Relaxed structures from a DFT study of the (321) twin boundary in rutile SnO2

They can include metastable forms and reference structures, such as a clean host or a free molecule. Learned potentials proposed many of the starting structures, and made any amorphous part.

One form of the boundary (104 O and 52 Sn atoms), relaxed in r2SCAN:
156
Lattice="7.4533 0 0 -0.2905 7.9716 0 0 0 31.9235" pbc="T T T"
Sn -0.145 3.986 0
Sn 3.581 3.986 0
O 5.439 3.185 0.381
O 4.269 5.844 0.554
O 1.247 7.478 0.654
O 0.347 2.165 0.84
Sn 5.937 1.362 1.215
Sn 2.205 1.375 1.257
O 4.069 0.568 1.589
O 2.89 3.243 1.805
O -0.141 4.856 1.866
O 6.136 7.511 2.049
Sn 0.552 6.734 2.438
Sn 4.266 6.708 2.405
O 2.406 5.912 2.844
O 1.511 0.631 3.039
O 5.955 2.222 3.089
O 4.76 4.901 3.302
Sn 2.906 4.085 3.684
Sn 6.613 4.084 3.652
O 1.023 3.322 4.067
O -0.159 5.954 4.201
O 4.276 7.571 4.266
O 3.422 2.244 4.476
Sn 5.27 1.428 4.878
Sn 1.537 1.539 4.967
O 7.138 0.667 5.222
O 5.834 3.31 5.454
O 2.885 4.92 5.597
O 1.748 7.646 5.657
Sn -0.124 6.808 6.033
Sn 3.584 6.782 6.022
O 5.426 5.974 6.419
O 4.842 0.516 6.719
O 1.758 2.324 6.824
O 0.208 4.937 6.791
Sn 5.784 4.159 7.29
Sn 2.009 4.249 7.385
O 2.624 6.434 7.81
O 0.029 7.751 7.895
O 3.901 3.765 8.067
O 6.496 2.449 8.152
Sn 5.881 0.263 8.577
Sn 2.203 0.174 8.672
O 5.339 6.31 9.138
O 4.08 0.951 9.171
O 0.971 4.501 9.243
O 1.844 1.988 9.543
Sn 0.002 2.796 9.94
Sn 3.747 2.822 9.929
O 5.62 3.66 10.305
O 6.757 0.934 10.365
O 1.962 7.296 10.508
O 3.266 4.653 10.74
Sn 5.119 5.525 10.995
Sn 1.398 5.413 11.084
O 7.003 6.23 11.486
O 0.695 3.585 11.696
O 3.712 1.968 11.761
O 4.605 7.308 11.894
Sn 3.031 0.098 12.31
Sn 6.778 0.099 12.277
O 1.178 0.915 12.66
O 5.092 4.616 12.923
O 2.083 6.208 12.872
O 6.278 1.926 13.118
Sn 4.424 2.748 13.524
Sn 0.684 2.722 13.556
O 2.555 3.526 13.912
O 3.731 0.87 14.096
O 6.471 7.229 14.157
O 0.197 4.553 14.372
Sn 2.065 5.348 14.747
Sn 5.786 5.361 14.704
O 3.929 6.151 15.122
O 5.119 3.493 15.308
O 0.687 1.859 15.408
O 1.567 7.171 15.581
Sn 0 0 15.962
Sn 3.727 0 15.962
O 5.595 0.801 16.343
O 6.476 6.113 16.515
O 2.044 4.479 16.615
O 3.234 1.82 16.802
Sn 1.377 2.611 17.219
Sn 5.097 2.624 17.177
O 6.965 3.418 17.551
O 0.692 0.743 17.767
O 3.432 7.101 17.828
O 4.608 4.446 18.011
Sn 2.739 5.224 18.4
Sn 6.479 5.25 18.367
O 0.885 6.045 18.806
O 2.071 3.355 19
O 5.079 1.764 19.051
O 5.985 7.056 19.263
Sn 0.385 7.873 19.646
Sn 4.131 7.873 19.613
O 2.558 0.664 20.029
O 6.468 4.387 20.227
O 3.45 6.003 20.163
O 0.16 1.742 20.438
Sn 5.765 2.558 20.84
Sn 2.044 2.447 20.929
O 3.897 3.319 21.184
O 5.201 0.676 21.415
O 1.543 4.312 21.619
O 0.406 7.038 21.559
Sn 3.415 5.149 21.995
Sn 7.16 5.175 21.984
O 5.318 5.984 22.381
O 6.192 3.47 22.68
O 1.824 1.661 22.786
O 3.083 7.02 22.752
Sn 1.282 7.709 23.347
Sn 4.96 7.798 23.252
O 0.667 5.523 23.772
O 3.261 4.207 23.857
O 7.133 0.221 24.028
O 4.539 1.537 24.113
Sn 5.154 3.723 24.538
Sn 1.379 3.812 24.633
O 6.954 3.035 25.133
O 5.405 5.647 25.1
O 2.32 7.456 25.205
O 1.737 1.998 25.505
Sn 3.579 1.189 25.901
Sn 7.287 1.163 25.89
O 5.415 0.326 26.267
O 4.278 3.052 26.327
O 1.329 4.662 26.47
O 0.025 7.305 26.702
Sn 5.625 6.432 26.957
Sn 1.893 6.544 27.046
O 3.741 5.728 27.448
O 2.887 0.401 27.658
O 7.322 2.017 27.722
O 6.139 4.65 27.856
Sn 4.257 3.887 28.239
Sn 0.55 3.887 28.272
O 2.403 3.07 28.622
O 1.207 5.749 28.834
O 5.652 7.341 28.885
O 4.757 2.059 29.08
Sn 6.611 1.238 29.485
Sn 2.897 1.264 29.518
O 1.027 0.46 29.874
O 7.304 3.116 30.058
O 4.273 4.728 30.118
O 3.093 7.404 30.334
Sn 1.225 6.61 30.709
Sn 4.958 6.596 30.666
O 6.815 5.806 31.084
O 5.916 0.493 31.27
O 2.894 2.127 31.37
O 1.724 4.786 31.543

One form of the boundary (100 O and 50 Sn atoms), relaxed in r2SCAN:
150
Lattice="7.4533 0 0 -0.2905 7.9716 0 0.6977 3.5427 31.2045" pbc="T T T"
O 5.935 0.813 0.066
O 4.761 3.481 0.231
Sn 2.899 2.668 0.606
Sn 6.621 2.683 0.623
O 1.03 1.874 0.979
O 7.313 4.546 1.18
O 4.26 6.197 1.254
O 3.383 0.857 1.473
Sn 1.222 8.012 1.791
Sn 4.952 8.047 1.89
O 6.814 7.222 2.23
O 5.931 1.941 2.41
O 2.906 3.545 2.469
O 1.721 6.211 2.684
Sn 3.584 5.407 3.024
Sn 7.318 5.391 3.056
O 5.439 4.625 3.392
O 1.506 0.9 3.669
O 4.245 7.258 3.678
O 0.382 3.554 3.853
Sn 2.214 2.726 4.245
Sn 5.931 2.817 4.295
O 4.068 1.966 4.57
O 2.825 4.605 4.821
O 6.424 0.95 5.017
O 7.331 6.224 4.967
Sn 0.501 8.129 5.422
Sn 4.277 8.186 5.567
O 2.345 7.345 5.901
O 6.032 3.633 6.078
O 1.734 1.912 6.158
O 4.643 6.281 6.351
Sn 2.741 5.512 6.569
Sn 6.453 5.415 6.689
O 6.964 7.581 7.169
O 4.535 1.151 7.335
O 0.93 5.192 7.459
O 3.419 4.032 7.733
Sn 2.925 2.015 7.989
O 0.989 2.553 8.705
O 6.133 4.517 8.666
O 1.864 8.205 8.85
Sn 7.346 8.635 8.752
O 4.473 6.588 9.159
Sn 0.533 4.433 9.371
Sn 4.239 4.628 9.528
O 3.643 2.71 9.95
O 2.246 5.296 10.006
O 7.385 6.765 10.036
O 6.05 9.119 10.163
Sn 1.889 7.192 10.672
Sn 5.423 7.178 10.797
O 0.273 3.758 11.315
O 3.622 8.014 11.308
O 4.976 5.25 11.362
O 1.242 9.086 11.464
Sn 3.395 1.924 11.875
Sn 7.129 1.858 11.973
O 5.273 2.626 12.39
O 6.22 7.939 12.529
O 1.666 6.389 12.555
O 2.91 3.736 12.71
Sn 1.045 4.51 13.121
Sn 4.796 4.466 13.214
O 6.659 5.27 13.619
O 0.402 2.639 13.719
O 3.043 9.041 13.806
O 4.281 6.331 13.968
Sn 2.419 7.147 14.328
Sn 6.147 7.103 14.418
O 0.558 7.912 14.79
O 1.778 5.258 14.91
O 4.727 3.646 15.068
O 5.652 8.952 15.191
Sn 0.349 1.771 15.602
Sn 4.076 1.771 15.602
O 2.209 2.562 16.013
O 3.134 7.868 16.136
O 6.083 6.257 16.295
O 7.302 3.602 16.414
Sn 1.713 4.412 16.786
Sn 5.441 4.368 16.876
O 3.579 5.184 17.237
O 4.818 2.474 17.399
O 7.458 8.876 17.485
O 1.202 6.245 17.585
Sn 3.065 7.048 17.99
Sn 6.815 7.005 18.083
O 4.95 7.778 18.494
O 6.195 5.126 18.65
O 1.64 3.575 18.675
O 2.587 8.889 18.815
Sn 0.732 9.656 19.232
Sn 4.466 9.59 19.33
O 6.619 2.429 19.741
O 2.884 6.264 19.843
O 4.238 3.5 19.896
O 7.588 7.757 19.89
Sn 2.437 4.337 20.408
Sn 5.971 4.323 20.533
O 1.81 2.395 21.041
O 0.475 4.749 21.168
O 5.615 6.219 21.198
O 4.217 8.804 21.254
Sn 3.622 6.886 21.676
Sn 7.327 7.082 21.834
O 3.388 4.926 22.046
O 5.997 3.309 22.355
Sn 0.514 2.879 22.452
O 1.728 6.998 22.539
O 6.872 8.961 22.5
Sn 4.936 9.499 23.216
O 4.442 7.482 23.471
O 6.93 6.323 23.746
O 3.325 10.363 23.869
O 0.896 3.934 24.035
Sn 1.408 6.099 24.516
Sn 5.12 6.003 24.635
O 3.218 5.233 24.854
O 6.126 9.603 25.046
O 1.829 7.881 25.127
O 5.515 4.169 25.304
Sn 3.584 3.328 25.638
Sn 7.36 3.386 25.782
O 0.529 5.29 26.237
O 1.436 10.565 26.188
O 5.035 6.909 26.384
O 3.793 9.548 26.634
Sn 1.929 8.698 26.91
Sn 5.647 8.789 26.96
O 7.479 7.96 27.351
O 3.616 4.256 27.526
O 6.354 10.614 27.535
O 2.421 6.889 27.812
Sn 0.542 6.124 28.148
Sn 4.277 6.107 28.18
O 6.14 5.304 28.52
O 4.954 7.97 28.735
O 1.929 9.573 28.795
O 1.046 4.292 28.974
Sn 2.908 3.467 29.315
Sn 6.639 3.502 29.414
O 4.478 10.658 29.731
O 3.601 5.318 29.95
O 0.547 6.969 30.025
O 6.831 9.641 30.225
Sn 1.24 8.832 30.581
Sn 4.961 8.846 30.598
O 3.1 8.033 30.973
O 1.925 10.701 31.139

The cleaved cell (104 O and 52 Sn atoms), relaxed in r2SCAN:
156
Lattice="7.4533 0 0 -0.2905 7.9716 0 0 0 44.9235" pbc="T T F"
O 0.42 7.546 6.547
O 6.679 2.02 6.597
Sn 6.311 0.209 7.275
O 4.133 1.093 7.321
Sn 2.27 0.31 7.37
O 5.093 6.518 7.644
O 0.626 4.773 7.813
O 1.892 2.209 7.902
Sn -0.048 2.964 8.225
Sn 3.733 2.805 8.497
O 5.515 3.693 8.633
O 6.871 1.046 9.034
O 3.227 4.685 9.104
O 2.086 7.308 9.079
Sn 5.087 5.56 9.452
Sn 1.313 5.402 9.56
O 6.946 6.295 9.973
O 0.664 3.541 10.168
O 3.713 1.918 10.274
O 4.595 7.301 10.458
Sn 3.032 0.045 10.928
Sn 6.765 0.121 10.85
O 1.196 0.874 11.263
O 5.082 4.6 11.386
O 2.043 6.151 11.373
O 6.26 1.922 11.707
Sn 0.679 2.725 12.034
Sn 4.416 2.749 12.048
O 2.551 3.518 12.418
O 3.744 0.876 12.648
O 6.464 7.217 12.694
O 0.18 4.543 12.884
Sn 5.772 5.355 13.203
Sn 2.046 5.332 13.265
O 3.914 6.154 13.607
O 5.089 3.51 13.828
O 0.682 1.863 13.92
O 1.566 7.166 14.091
Sn 7.452 0.001 14.483
Sn 3.434 7.959 14.501
O 5.592 0.797 14.872
O 6.462 6.108 15.029
O 2.04 4.475 15.133
O 3.229 1.813 15.329
Sn 1.368 2.605 15.727
Sn 5.09 2.622 15.696
O 6.956 3.414 16.067
O 0.692 0.736 16.287
O 3.429 7.087 16.352
O 4.599 4.439 16.535
Sn 2.73 5.212 16.926
Sn 6.471 5.247 16.88
O 0.878 6.04 17.322
O 2.059 3.346 17.516
O 5.074 1.757 17.571
O 5.979 7.051 17.784
Sn 4.128 7.867 18.138
Sn 0.38 7.867 18.166
O 2.554 0.657 18.549
O 6.464 4.382 18.743
O 3.443 5.998 18.685
O 0.154 1.735 18.958
Sn 2.038 2.44 19.446
Sn 5.76 2.554 19.357
O 3.891 3.314 19.7
O 5.196 0.672 19.937
O 1.538 4.305 20.137
O 0.403 7.032 20.077
Sn 3.411 5.142 20.516
Sn 7.155 5.17 20.501
O 5.314 5.979 20.899
O 6.186 3.465 21.198
O 1.82 1.656 21.304
O 3.078 7.014 21.274
Sn 4.955 7.792 21.772
Sn 1.278 7.703 21.866
O 0.662 5.517 22.289
O 3.257 4.2 22.376
O 7.129 0.214 22.547
O 4.534 1.531 22.634
Sn 5.15 3.717 23.058
Sn 1.374 3.806 23.151
O 6.95 3.028 23.65
O 5.401 5.641 23.619
O 2.314 7.451 23.726
O 1.732 1.993 24.024
Sn 3.574 1.184 24.423
Sn 7.283 1.157 24.408
O 5.41 0.32 24.787
O 4.275 3.046 24.846
O 1.324 4.658 24.986
O 0.019 7.3 25.224
Sn 5.62 6.426 25.477
Sn 1.888 6.54 25.567
O 3.736 5.721 25.966
O 2.882 0.396 26.18
O 7.315 2.012 26.238
O 6.135 4.643 26.375
Sn 0.546 3.882 26.786
Sn 4.252 3.881 26.758
O 2.398 3.065 27.14
O 1.202 5.743 27.352
O 5.64 7.332 27.408
O 4.75 2.054 27.602
Sn 6.602 1.226 27.997
Sn 2.889 1.261 28.043
O 1.018 0.454 28.388
O 7.301 3.101 28.571
O 4.273 4.722 28.637
O 3.084 7.4 28.857
Sn 1.218 6.608 29.228
Sn 4.949 6.591 29.197
O 6.811 5.799 29.595
O 5.912 0.489 29.791
O 2.881 2.122 29.895
O 1.72 4.783 30.052
Sn 3.58 3.987 30.44
Sn 7.306 3.974 30.423
O 5.438 3.18 30.832
O 4.263 5.849 31.003
O 1.217 7.495 31.096
O 0.332 2.168 31.317
Sn 5.918 1.346 31.658
Sn 2.191 1.37 31.72
O 4.052 0.558 32.04
O 2.882 3.231 32.229
O -0.128 4.862 32.276
O 6.132 7.504 32.506
Sn 0.544 6.734 32.876
Sn 4.261 6.711 32.889
O 2.388 5.907 33.217
O 1.5 0.615 33.538
O 5.915 2.165 33.551
O 4.777 4.86 33.66
Sn 6.613 4.031 33.996
Sn 2.893 4.107 34.073
O 1.014 3.315 34.465
O -0.159 5.904 34.65
O 4.246 7.527 34.756
O 3.365 2.309 34.951
Sn 5.185 1.416 35.363
Sn 1.505 1.574 35.472
O 7.099 0.699 35.819
O 5.958 3.322 35.844
O 2.999 5.032 35.889
O 1.643 7.679 36.29
Sn -0.139 6.791 36.426
Sn 3.533 6.95 36.699
O 5.473 6.194 37.022
O 4.498 0.787 37.111
O 1.512 2.532 37.28
Sn 2.439 4.194 37.649
Sn 5.851 4.296 37.554
O 0.261 5.079 37.603
O 2.807 6.006 38.326
O 4.292 3.56 38.377

The cleaved cell (104 O and 52 Sn atoms), relaxed in r2SCAN:
156
Lattice="7.4533 0 0 -0.2905 7.9716 0 0 0 44.9235" pbc="T T F"
O 4.244 1.508 6.564
O 5.08 6.259 7.129
O 1.655 2.098 7.308
O 0.486 4.706 7.288
Sn 4.723 0.003 7.652
Sn 3.414 2.811 7.809
Sn -0.046 2.853 7.92
O 5.475 3.505 8.04
O 6.539 0.98 8.331
O 2.388 7.361 8.389
O 3.233 4.637 8.591
Sn 1.392 5.528 8.836
Sn 5.249 5.311 8.88
O 7.009 6.293 9.41
O 3.713 1.88 9.613
O 0.65 3.637 9.674
O 4.617 7.309 9.721
Sn 6.778 0.119 10.204
Sn 2.964 0.05 10.301
O 1.155 0.924 10.589
O 5.104 4.58 10.806
O 2.026 6.167 10.767
O 6.249 1.915 11.089
Sn 4.397 2.718 11.409
Sn 0.657 2.744 11.47
O 2.553 3.505 11.826
O 3.725 0.848 12.014
O 6.435 7.218 12.073
O 0.175 4.541 12.351
Sn 2.047 5.333 12.646
Sn 5.771 5.347 12.627
O 3.911 6.149 12.999
O 5.078 3.49 13.204
O 0.678 1.85 13.316
O 1.554 7.164 13.481
Sn 3.422 7.956 13.886
Sn 7.146 7.967 13.869
O 5.578 0.796 14.253
O 6.444 6.117 14.436
O 2.042 4.471 14.524
O 3.218 1.808 14.715
Sn 1.36 2.605 15.123
Sn 5.079 2.62 15.079
O 6.947 3.414 15.452
O 0.676 0.735 15.675
O 3.42 7.086 15.74
O 4.593 4.437 15.923
Sn 2.723 5.21 16.314
Sn 6.463 5.242 16.279
O 0.87 6.037 16.714
O 2.05 3.345 16.91
O 5.066 1.756 16.958
O 5.97 7.047 17.18
Sn 4.118 7.866 17.525
Sn 0.37 7.865 17.555
O 2.544 0.656 17.937
O 6.456 4.377 18.137
O 3.435 5.995 18.074
O 0.145 1.732 18.349
Sn 5.75 2.55 18.747
Sn 2.029 2.437 18.838
O 3.882 3.312 19.09
O 5.185 0.669 19.326
O 1.529 4.303 19.529
O 0.394 7.029 19.468
Sn 3.401 5.141 19.905
Sn 7.146 5.167 19.893
O 5.305 5.976 20.289
O 6.176 3.462 20.589
O 1.811 1.653 20.696
O 3.069 7.012 20.663
Sn 4.947 7.789 21.162
Sn 1.268 7.7 21.256
O 0.653 5.514 21.681
O 3.248 4.198 21.767
O 7.12 0.212 21.938
O 4.525 1.529 22.022
Sn 5.141 3.715 22.447
Sn 1.365 3.804 22.543
O 6.941 3.025 23.04
O 5.393 5.639 23.009
O 2.305 7.448 23.114
O 1.723 1.99 23.416
Sn 3.565 1.181 23.809
Sn 7.273 1.155 23.8
O 5.401 0.317 24.175
O 4.266 3.043 24.235
O 1.312 4.654 24.379
O 0.01 7.298 24.614
Sn 5.611 6.425 24.867
Sn 1.878 6.534 24.954
O 3.726 5.719 25.355
O 2.875 0.39 25.565
O 7.306 2.011 25.631
O 6.125 4.643 25.768
Sn 4.242 3.879 26.147
Sn 0.535 3.879 26.184
O 2.389 3.06 26.525
O 1.195 5.741 26.744
O 5.634 7.334 26.797
O 4.743 2.051 26.988
Sn 6.597 1.231 27.394
Sn 2.883 1.255 27.421
O 1.011 0.452 27.779
O 7.292 3.107 27.97
O 4.253 4.722 28.025
O 3.076 7.4 28.252
Sn 1.208 6.602 28.619
Sn 4.941 6.586 28.579
O 6.8 5.794 28.99
O 5.903 0.482 29.181
O 2.885 2.122 29.268
O 1.708 4.78 29.458
Sn 3.571 3.988 29.835
Sn 7.292 3.981 29.839
O 5.425 3.174 30.205
O 4.27 5.844 30.393
O 1.194 7.476 30.482
O 0.329 2.16 30.677
Sn 5.917 1.351 31.039
Sn 2.185 1.354 31.059
O 4.05 0.561 31.446
O 2.88 3.214 31.621
O -0.166 4.852 31.715
O 6.119 7.517 31.925
Sn 0.526 6.71 32.288
Sn 4.257 6.699 32.274
O 2.386 5.904 32.567
O 1.479 0.608 32.854
O 5.93 2.215 32.909
O 4.761 4.87 33.096
Sn 2.864 4.112 33.462
Sn 6.605 4.084 33.513
O 1.003 3.28 33.839
O -0.14 5.946 34.113
O 4.233 7.532 34.156
O 3.362 2.291 34.34
Sn 5.171 1.415 34.623
Sn 1.532 1.484 34.722
O 7.114 0.703 35.203
O 5.92 3.245 35.309
O 2.857 5.006 35.254
O 1.763 7.659 35.517
Sn 0.002 6.676 36.04
Sn 3.599 6.895 36.09
O 5.44 6.002 36.33
O 4.887 0.755 36.536
O 1.293 2.345 36.595
O 0.23 4.872 36.883
Sn 2.161 4.219 37.007
Sn 5.621 4.176 37.114
Sn 6.932 1.368 37.273
O 3.863 3.462 37.615
O 2.697 6.071 37.64
O -0.168 7.623 37.793
O 6.452 2.874 38.359
